Relaxed structures: R-3m BaNiF6(11-20) on R-3m LaSb5O12(10-11)

3 cells of BaNiF6(11-20) on 2 of LaSb5O12(10-11), with [0001] along [01-1-1]; the film is strained by +2.5% and −4.0% in the plane and +0.9% along its normal. The learned potential PET-MAD placed the film on the substrate, for up to three pairs of terminations. DFT then relaxed up to 6 Å on each side of the interface, with the rest of the substrate held and the rest of the film rigid, and the same atoms of each slab alone.

The interface (15 Ba, 90 F, 8 La, 15 Ni, 96 O and 40 Sb atoms), relaxed in r2SCAN+rVV10:
264
Lattice="3.0515 6.1866 0 -10.7449 6.1866 0 0 0 56" pbc="T T F"
O -6.254 8.599 6.612
O -1.379 7.828 6.812
Sb -3.046 6.872 7.024
Sb -3.035 2.374 8.025
Sb -6.695 8.94 8.341
O -2.518 5.581 8.451
O -3.909 7.928 8.467
O -0.196 1.456 8.61
O -6.224 10.933 8.604
O -8.441 9.483 8.979
O 0.075 6.935 9.125
O -6.793 7.066 9.131
O -4.41 3.24 9.171
O -0.033 4.337 9.256
O -6.663 4.441 9.343
Sb 0.634 2.589 9.904
Sb -8.074 5.66 9.982
Sb -1.201 5.703 10
La 2.271 5.796 10.013
Sb -3.052 8.855 10.012
La -4.621 5.775 10.167
O -9.282 7.056 10.579
O -2.442 7.106 10.696
O -4.794 8.334 10.845
O -2.466 4.495 10.911
O -0.917 2.006 11.054
O -6.276 10.752 11.129
O 1.427 3.594 11.475
O -6.829 5.94 11.539
O 0.019 5.94 11.545
O -5.371 3.603 11.581
Sb -2.308 2.884 12.105
Sb -6.154 9.082 12.122
O -4.504 5.778 12.691
O 2.394 5.778 12.691
Sb -6.168 4.743 12.971
Sb 0.731 4.743 12.971
O -0.933 3.709 13.251
O -4.78 9.896 13.251
Sb -10.039 6.626 13.853
Sb -3.141 6.626 13.853
O -5.478 3.558 14.392
O 1.42 3.558 14.392
O -6.926 5.886 14.392
O -0.027 5.886 14.392
O -0.657 1.285 15.017
O -2.985 5.029 15.017
O -4.504 7.472 15.017
O -6.832 11.215 15.017
O -3.01 2.417 15.223
O -6.857 8.604 15.223
Sb -4.244 3.795 15.915
La -0.795 3.795 15.915
Sb -6.168 6.888 15.915
Sb 0.731 6.888 15.915
Sb -8.091 9.981 15.915
La -4.642 9.981 15.915
O -5.478 5.172 16.608
O 1.42 5.172 16.608
O -7.831 6.304 16.814
O -0.933 6.304 16.814
O -9.351 8.747 16.814
O -2.452 8.747 16.814
O -1.563 1.703 17.439
O -3.01 4.031 17.439
O -5.41 7.89 17.439
O -6.857 10.218 17.439
Sb -9.195 7.151 17.977
Sb -2.296 7.151 17.977
O -0.657 3.88 18.58
O -4.504 10.067 18.58
Sb -2.321 2.846 18.86
Sb -6.168 9.033 18.86
O -7.831 7.998 19.139
O -0.933 7.998 19.139
Sb -6.192 4.728 19.742
Sb 0.706 4.728 19.742
O -1.631 1.661 20.28
O -3.079 3.989 20.28
O -5.478 7.847 20.28
O -6.926 10.175 20.28
O 0.862 3.131 20.905
O -7.555 5.574 20.905
O -0.657 5.574 20.905
O -2.985 9.318 20.905
O -9.909 6.707 21.111
O -3.01 6.707 21.111
Sb -0.398 1.897 21.804
Sb -2.321 4.991 21.804
La -7.693 8.084 21.804
Sb -4.244 8.084 21.804
La -0.795 8.084 21.804
Sb -6.168 11.177 21.804
O -1.631 3.275 22.496
O -5.478 9.461 22.496
O -3.985 4.407 22.703
O -5.504 6.85 22.703
O 1.395 6.85 22.703
O -7.831 10.594 22.703
O 0.836 2.134 23.327
O -8.461 5.992 23.327
O -1.563 5.992 23.327
O -3.01 8.321 23.327
Sb -5.348 5.253 23.866
Sb 1.55 5.253 23.866
O -7.555 8.17 24.468
O -0.657 8.17 24.468
Sb -9.219 7.135 24.748
Sb -2.321 7.135 24.748
O -3.968 6.058 25.027
O 2.91 6.12 25.019
Sb -2.328 2.823 25.557
Sb -6.189 8.994 25.618
O -3.155 8.269 26.105
O 0.825 2.12 26.245
O -8.517 5.942 26.158
O -1.614 5.962 26.156
O 0.874 7.379 26.632
O -7.582 9.879 26.653
O -3.718 3.555 26.781
O -6.038 7.394 26.814
O -6.064 4.775 26.993
O 0.815 4.865 27.17
La -3.865 6.12 27.645
Sb -2.398 9.21 27.622
Sb -7.304 6.165 27.698
Sb -0.401 6.261 27.695
Sb -9.119 9.289 27.809
La -7.668 12.26 27.756
O -1.813 7.446 28.326
O -8.461 7.541 28.444
O -1.687 4.775 28.495
O -4.036 8.684 28.571
O -5.517 11.115 28.563
O -0.027 2.433 28.8
O -4.505 3.917 29.107
O -8.294 10.414 29.1
O -5.999 6.277 29.219
O 0.729 7.253 29.16
Sb -1.789 2.974 29.323
Sb -5.447 9.508 29.741
F -3.748 5.973 30.351
Sb -5.384 4.943 30.509
O -7.122 4.208 30.866
O -1.954 3.635 31.058
F -4.754 3.443 31.627
F 2.599 6.391 32.027
F 0.099 7.652 32.037
F -5.567 5.887 32.159
F -5.669 8.558 32.239
F -7.898 10.054 32.261
Ni -2.972 3.163 32.529
F -3.203 4.884 32.928
F 0.765 4.867 33.06
Ni 2.493 5.207 33.344
F -1.429 3.15 33.527
F -7.347 7.013 33.468
F -3.801 7.637 33.541
Ba 1.002 2.091 33.597
F -9.571 5.513 33.606
Ni -5.582 7.354 33.571
Ba -1.352 6.33 33.744
Ba -7.212 4.189 33.77
F -3.984 2.734 33.968
F 2.072 6.555 34.476
F -8.29 10.234 34.706
F -5.411 6.001 34.762
F -5.843 8.703 34.838
F -0.347 5.448 35.939
F -8.634 7.468 35.946
F -2.96 9.537 35.947
F -0.113 2.874 35.953
F -8.326 4.918 35.994
F -2.684 6.963 35.98
F -2.039 3.898 37.084
Ni -0.282 4.154 37.196
F -10.235 5.927 37.158
Ni -8.488 6.211 37.208
F -6.744 6.496 37.203
F -4.591 7.989 37.182
Ni -2.848 8.265 37.203
F -1.092 8.532 37.171
Ba -6.966 9.299 37.201
Ba -1.776 1.051 37.278
F 1.457 4.427 37.256
Ba -4.418 5.2 37.26
F -0.164 2.881 38.447
F -8.345 4.943 38.447
F -0.459 5.422 38.441
F -2.729 7.005 38.447
F -8.639 7.484 38.441
F -3.023 9.547 38.441
F -2.961 1.845 39.62
F -3.262 4.388 39.614
F -5.525 5.969 39.62
F 2.354 6.45 39.614
F -5.827 8.512 39.614
F -8.089 10.094 39.62
Ba 0.972 2.085 40.857
F -4.854 2.824 40.855
Ni -3.116 3.119 40.858
F -1.378 3.411 40.864
F 0.762 4.886 40.855
Ni 2.5 5.181 40.858
Ba -1.593 6.21 40.857
F -7.418 6.949 40.855
Ni -5.681 7.243 40.858
F -3.942 7.536 40.864
Ba -4.157 10.334 40.857
F -6.507 11.66 40.864
F -2.972 1.85 42.103
F -3.267 4.391 42.098
F -5.537 5.974 42.103
F 2.349 6.453 42.098
F -5.831 8.516 42.098
F -8.101 10.099 42.103
F -0.153 2.876 43.277
F -8.333 4.938 43.277
F -0.454 5.419 43.271
F -2.717 7 43.277
F -8.635 7.481 43.271
F -3.019 9.544 43.271
Ba -1.832 1.054 44.544
F -2.045 3.871 44.53
Ni -0.302 4.15 44.511
F 1.441 4.431 44.521
Ba -4.397 5.179 44.544
F -10.225 5.933 44.53
Ni -8.482 6.212 44.511
F -6.739 6.493 44.521
F -4.609 7.995 44.53
Ni -2.866 8.274 44.511
F -1.124 8.555 44.521
Ba -6.961 9.303 44.544
F -0.145 2.886 45.756
F -8.326 4.949 45.756
F -0.455 5.415 45.756
F -2.71 7.011 45.756
F -8.635 7.477 45.756
F -3.019 9.54 45.756
F -2.976 1.86 46.991
F -3.262 4.392 47.006
F -5.54 5.984 46.991
F 2.354 6.455 47.006
F -5.827 8.517 47.006
F -8.105 10.109 46.991
Ba 0.98 2.086 48.129
Ba -7.201 4.149 48.129
Ba -1.585 6.211 48.129
F -4.864 2.87 48.315
Ni -3.109 3.12 48.273
F -1.352 3.371 48.279
F 0.752 4.932 48.315
Ni 2.507 5.183 48.273
F -7.429 6.995 48.315
Ni -5.673 7.245 48.273
F -3.917 7.495 48.279
F -6.481 11.62 48.279
F -2.987 1.843 49.48
F -3.208 4.383 49.499
F -5.552 5.968 49.48
F 2.408 6.446 49.499
F -5.772 8.508 49.499
F -8.116 10.092 49.48

The strained slab of R-3m BaNiF6(11-20) alone (15 Ba, 90 F and 15 Ni atoms), relaxed in r2SCAN+rVV10:
120
Lattice="3.0515 6.1866 0 -10.7449 6.1866 0 0 0 30.72" pbc="T T F"
F -3.141 4.304 6.733
F 2.476 6.366 6.732
F -5.706 8.428 6.733
F -2.937 1.774 6.931
F -5.502 5.899 6.931
F -8.067 10.023 6.931
F 0.658 4.913 7.793
F -7.523 6.975 7.794
F -1.907 9.037 7.794
Ni -3.214 3.118 8.03
Ni 2.402 5.18 8.03
Ni -5.778 7.242 8.031
Ba 0.891 2.076 8.145
Ba -1.673 6.2 8.145
Ba -4.238 10.324 8.145
F -1.472 3.377 8.239
F -4.037 7.501 8.239
F -6.601 11.625 8.239
F -3.515 4.468 9.18
F 2.101 6.53 9.18
F -6.079 8.592 9.181
F -3.256 1.933 9.377
F -5.82 6.057 9.377
F -8.385 10.181 9.377
F -0.165 2.833 10.549
F -8.346 4.895 10.549
F -0.492 5.36 10.478
F -2.73 6.957 10.549
F -8.672 7.422 10.478
F -3.056 9.484 10.478
F -2.141 3.838 11.648
F -4.706 7.962 11.648
F -7.27 12.087 11.648
Ba -4.508 5.156 11.701
Ba 1.108 7.218 11.701
Ba -7.072 9.281 11.701
Ni -0.4 4.119 11.751
F 1.332 4.417 11.842
Ni -8.581 6.182 11.751
F -6.849 6.479 11.842
Ni -2.965 8.244 11.751
F -1.233 8.541 11.842
F -0.311 2.851 12.984
F -8.492 4.914 12.984
F -0.605 5.393 12.979
F -2.876 6.976 12.984
F -8.786 7.455 12.979
F -3.17 9.517 12.979
F -3.107 1.815 14.158
F -3.409 4.359 14.152
F -5.672 5.94 14.158
F 2.207 6.421 14.152
F -5.974 8.483 14.152
F -8.236 10.064 14.158
Ba 0.825 2.056 15.394
Ni -3.263 3.089 15.395
F -1.525 3.382 15.402
F 0.615 4.857 15.392
Ni 2.353 5.151 15.395
Ba -1.739 6.18 15.394
F -7.565 6.919 15.392
Ni -5.827 7.213 15.395
F -4.089 7.506 15.402
F -1.949 8.981 15.392
Ba -4.304 10.304 15.394
F -6.654 11.63 15.402
F -3.119 1.82 16.641
F -3.413 4.362 16.636
F -5.684 5.945 16.641
F 2.203 6.424 16.636
F -5.978 8.486 16.636
F -8.248 10.069 16.641
F -0.299 2.846 17.814
F -8.48 4.909 17.814
F -0.601 5.39 17.808
F -2.864 6.971 17.814
F -8.782 7.452 17.808
F -3.166 9.514 17.808
Ni -0.449 4.12 19.049
Ni -8.629 6.182 19.049
Ni -3.013 8.244 19.049
F -2.192 3.841 19.068
F 1.294 4.401 19.059
Ba -4.544 5.149 19.081
F -6.886 6.463 19.059
Ba 1.072 7.211 19.081
F -4.756 7.965 19.068
F -1.27 8.526 19.059
Ba -7.108 9.274 19.081
F -7.321 12.09 19.068
F -0.292 2.857 20.293
F -8.473 4.919 20.293
F -0.602 5.385 20.293
F -2.856 6.981 20.293
F -8.782 7.448 20.293
F -3.166 9.51 20.293
F -3.123 1.83 21.528
F -3.409 4.363 21.544
F -5.687 5.955 21.528
F 2.207 6.425 21.544
F -5.974 8.487 21.544
F -8.252 10.079 21.528
Ba 0.833 2.057 22.667
Ba -1.732 6.181 22.667
Ba -4.296 10.306 22.667
Ni -3.256 3.091 22.81
F -1.499 3.341 22.817
Ni 2.36 5.153 22.81
Ni -5.82 7.215 22.81
F -4.064 7.466 22.817
F -6.628 11.59 22.817
F 0.605 4.903 22.853
F -7.576 6.965 22.853
F -1.96 9.027 22.853
F -3.134 1.814 24.018
F -3.355 4.354 24.036
F -5.698 5.938 24.018
F 2.261 6.416 24.036
F -5.919 8.478 24.036
F -8.263 10.063 24.018
